Relaxed structures from a DFT study of these cases:
- interstitial O in Al (Fm-3m)
- a neutral Al vacancy in Al (Fm-3m)
- O trapped at a vacancy in Al (Fm-3m)
- O migration by the interstitial mechanism in Al (Fm-3m)

They can include metastable forms, forms that only their symmetry keeps from distorting, and reference structures, such as a clean host or a free molecule. Many lattices were held, and may come from another functional. Learned potentials proposed many of the starting structures, and made any amorphous part.

A supercell (108 Al and 1 O atoms), relaxed in r2SCAN:
109
Lattice="0 0 11.9586 11.9586 0 0 0 11.9586 0" pbc="T T T"
Al 7.972 7.971 0
Al 9.967 9.966 0
Al 4.071 1.907 1.91
Al 1.909 4.07 1.911
Al 7.986 1.992 1.992
Al 11.928 1.993 1.994
Al 6.011 3.986 1.994
Al 9.953 3.987 1.992
Al 3.986 6.011 1.994
Al 7.979 5.984 1.996
Al 11.934 6.005 1.988
Al 1.992 7.985 1.992
Al 5.985 7.979 1.996
Al 9.955 7.983 1.988
Al 3.988 9.953 1.992
Al 7.984 9.954 1.988
Al 11.954 9.959 1.996
Al 1.994 11.927 1.994
Al 6.006 11.932 1.987
Al 9.96 11.954 1.996
O 2.992 2.989 2.988
Al 6.012 1.993 3.987
Al 9.953 1.992 3.988
Al 7.986 3.987 3.989
Al 11.927 3.986 3.987
Al 1.994 6.011 3.987
Al 6.004 6.004 3.993
Al 9.959 5.984 3.985
Al 3.988 7.985 3.989
Al 7.984 7.983 3.992
Al 11.954 7.979 3.985
Al 1.992 9.953 3.988
Al 5.985 9.959 3.985
Al 9.956 9.955 3.992
Al 3.987 11.926 3.987
Al 11.935 11.934 3.993
Al 7.979 11.953 3.985
Al 1.91 1.911 4.07
Al 4.07 4.07 4.071
Al 3.987 1.993 6.012
Al 7.979 1.995 5.985
Al 11.934 1.987 6.005
Al 1.994 3.986 6.012
Al 6.005 3.992 6.005
Al 9.959 3.985 5.985
Al 3.993 6.005 6.005
Al 7.985 5.992 5.993
Al 11.956 5.982 5.983
Al 1.995 7.979 5.985
Al 5.993 7.985 5.993
Al 9.966 7.972 5.981
Al 3.985 9.959 5.985
Al 7.973 9.966 5.981
Al 11.946 9.953 5.993
Al 1.987 11.934 6.004
Al 9.953 11.946 5.993
Al 5.983 11.956 5.983
Al 7.973 -0.001 7.973
Al 1.992 1.992 7.986
Al 5.985 1.995 7.98
Al 9.956 1.988 7.984
Al 3.988 3.988 7.986
Al 7.984 3.992 7.984
Al 11.954 3.985 7.98
Al 1.995 5.984 7.98
Al 5.993 5.992 7.986
Al 9.966 5.98 7.973
Al 0 7.972 7.973
Al 3.992 7.983 7.984
Al 7.978 7.978 7.978
Al 1.988 9.955 7.984
Al 5.981 9.966 7.973
Al 9.961 9.96 7.978
Al 11.946 11.946 7.986
Al 3.985 11.954 7.979
Al 9.967 -0.001 9.966
Al 3.988 1.992 9.953
Al 7.984 1.987 9.955
Al 11.954 1.995 9.96
Al 1.992 3.987 9.953
Al 5.985 3.984 9.96
Al 9.956 3.992 9.956
Al 3.985 5.984 9.96
Al 7.973 5.979 9.966
Al 11.946 5.992 9.954
Al 1.988 7.983 9.956
Al 5.98 7.972 9.966
Al 9.961 7.978 9.961
Al 0 9.966 9.966
Al 3.992 9.955 9.955
Al 7.978 9.96 9.961
Al 5.993 11.946 9.954
Al 1.995 11.954 9.96
Al 1.994 1.993 11.928
Al 6.005 1.986 11.934
Al 3.986 3.986 11.928
Al 11.934 3.992 11.935
Al 1.987 6.004 11.935
Al 9.953 5.992 11.946
Al 11.946 7.985 11.946
Al 5.993 9.952 11.946
Al 3.993 11.933 11.934
Al 7.986 11.946 11.946
Al 9.96 1.995 11.954
Al 7.979 3.984 11.954
Al 5.983 5.982 11.957
Al 3.985 7.979 11.954
Al 1.995 9.959 11.954
Al 11.956 11.955 11.957

A supercell (107 Al and 1 O atoms), relaxed in r2SCAN:
108
Lattice="0 0 11.9586 11.9586 0 0 0 11.9586 0" pbc="T T T"
Al 3.99 -0.001 0
Al 1.961 1.959 0.012
Al 0 3.989 0
Al 7.976 3.986 0.001
Al 3.987 7.976 0.001
O 10.953 10.952 1.005
Al 2.014 0.005 1.989
Al 5.972 0.003 1.994
Al 9.947 0.092 2.014
Al 0.007 2.014 1.989
Al 3.996 1.997 1.994
Al 7.957 2.008 1.996
Al 1.999 3.995 1.994
Al 5.973 3.997 1.997
Al 9.964 4 1.995
Al 0.004 5.97 1.994
Al 3.999 5.971 1.997
Al 7.974 5.978 1.99
Al 2.01 7.954 1.996
Al 5.98 7.973 1.99
Al 9.974 7.95 1.985
Al 0.094 9.944 2.013
Al 4.001 9.963 1.996
Al 7.952 9.973 1.985
Al 0.006 0.004 4.019
Al 7.978 0.001 3.982
Al 2.001 2 4.001
Al 5.97 2.002 3.996
Al 9.964 2.009 4.003
Al 0 3.986 3.983
Al 3.992 3.991 3.99
Al 7.963 3.999 3.996
Al 2.004 5.969 3.996
Al 5.979 5.978 3.989
Al 9.969 5.978 3.985
Al 0.002 7.976 3.982
Al 4 7.963 3.996
Al 7.971 7.97 3.988
Al 2.01 9.962 4.003
Al 5.98 9.968 3.985
Al 9.974 9.972 4.007
Al 3.987 11.957 3.982
Al 1.999 0.001 5.985
Al 5.973 0.003 5.986
Al 9.965 0.003 5.987
Al 0.002 1.997 5.984
Al 3.988 1.994 5.983
Al 7.963 2.002 5.989
Al 1.995 3.987 5.984
Al 5.972 3.993 5.987
Al 9.962 3.997 5.986
Al 0.004 5.972 5.986
Al 3.994 5.971 5.987
Al 7.97 5.978 5.98
Al 2.003 7.962 5.989
Al 5.979 7.969 5.98
Al 9.969 7.973 5.979
Al 0.004 9.964 5.987
Al 3.999 9.961 5.986
Al 7.974 9.968 5.979
Al 0 -0.001 7.969
Al 3.979 0.002 7.98
Al 1.995 1.994 7.974
Al 5.975 1.994 7.971
Al 9.965 1.997 7.964
Al 0.003 3.978 7.98
Al 3.993 3.992 7.966
Al 7.969 3.991 7.966
Al 1.995 5.974 7.971
Al 5.972 5.971 7.965
Al 9.961 5.971 7.96
Al -0.001 7.975 7.972
Al 3.992 7.968 7.966
Al 7.963 7.963 7.959
Al 1.998 9.964 7.963
Al 5.973 9.961 7.96
Al 9.963 9.962 7.957
Al 7.976 11.957 7.972
Al 9.97 0.005 9.945
Al 9.963 7.954 9.949
Al 0.006 9.969 9.944
Al 7.956 9.962 9.949
Al 5.975 0.001 9.961
Al 3.985 1.993 9.965
Al 7.957 2 9.957
Al 11.947 1.959 9.999
Al 1.995 3.984 9.964
Al 5.976 3.987 9.964
Al 9.965 3.995 9.961
Al 0.002 5.973 9.96
Al 3.988 5.975 9.964
Al 7.963 5.969 9.956
Al 2.001 7.957 9.958
Al 5.97 7.962 9.956
Al 3.996 9.964 9.961
Al 1.96 11.946 9.998
Al 9.945 9.943 11.865
Al 7.941 0.005 11.953
Al 5.975 1.998 11.957
Al 9.97 2.013 11.952
Al 3.979 3.978 11.955
Al 1.999 5.973 11.957
Al 5.973 5.972 11.955
Al 9.965 5.97 11.955
Al 0.006 7.938 11.953
Al 7.977 7.976 11.957
Al 2.014 9.969 11.952
Al 5.972 9.964 11.955
